Relaxed surfaces of MoOCl2 (C2/m)

Miller indices refer to the conventional cell with roughly a = 12.7 Å, b = 3.8 Å, c = 6.5 Å, beta = 104.9°. A slab's termination, or an adsorbate's site, needn't be the most stable one. Unless it was free, the lattice is the bulk crystal's, which may come from another functional.

A (100) slab (16 Cl, 8 Mo and 8 O atoms), relaxed in r2SCAN+rVV10:
32
Lattice="3.7562 0 0 0 13.0331 0 0 0 24.6446" pbc="T T F"
Cl 0 3.087 7.267
Cl 0 9.603 7.267
Cl 0 6.349 7.572
Cl 0 12.866 7.572
Mo 0 1.698 9.212
O 1.878 1.653 9.215
Mo 0 4.48 9.209
O 1.878 4.525 9.209
Mo 0 8.215 9.212
O 1.878 8.17 9.215
Mo 0 10.997 9.209
O 1.878 11.041 9.209
Cl 0 6.343 10.853
Cl 0 12.86 10.853
Cl 0 3.095 11.149
Cl 0 9.612 11.149
Cl 1.878 1.364 13.496
Cl 1.878 7.881 13.496
Cl 1.878 4.633 13.792
Cl 1.878 11.149 13.792
O 0 2.806 15.43
Mo 1.878 2.761 15.432
O 0 6.451 15.436
Mo 1.878 6.495 15.436
O 0 9.323 15.43
Mo 1.878 9.278 15.432
O 0 12.968 15.436
Mo 1.878 13.012 15.436
Cl 1.878 4.627 17.073
Cl 1.878 11.143 17.073
Cl 1.878 1.373 17.378
Cl 1.878 7.889 17.378
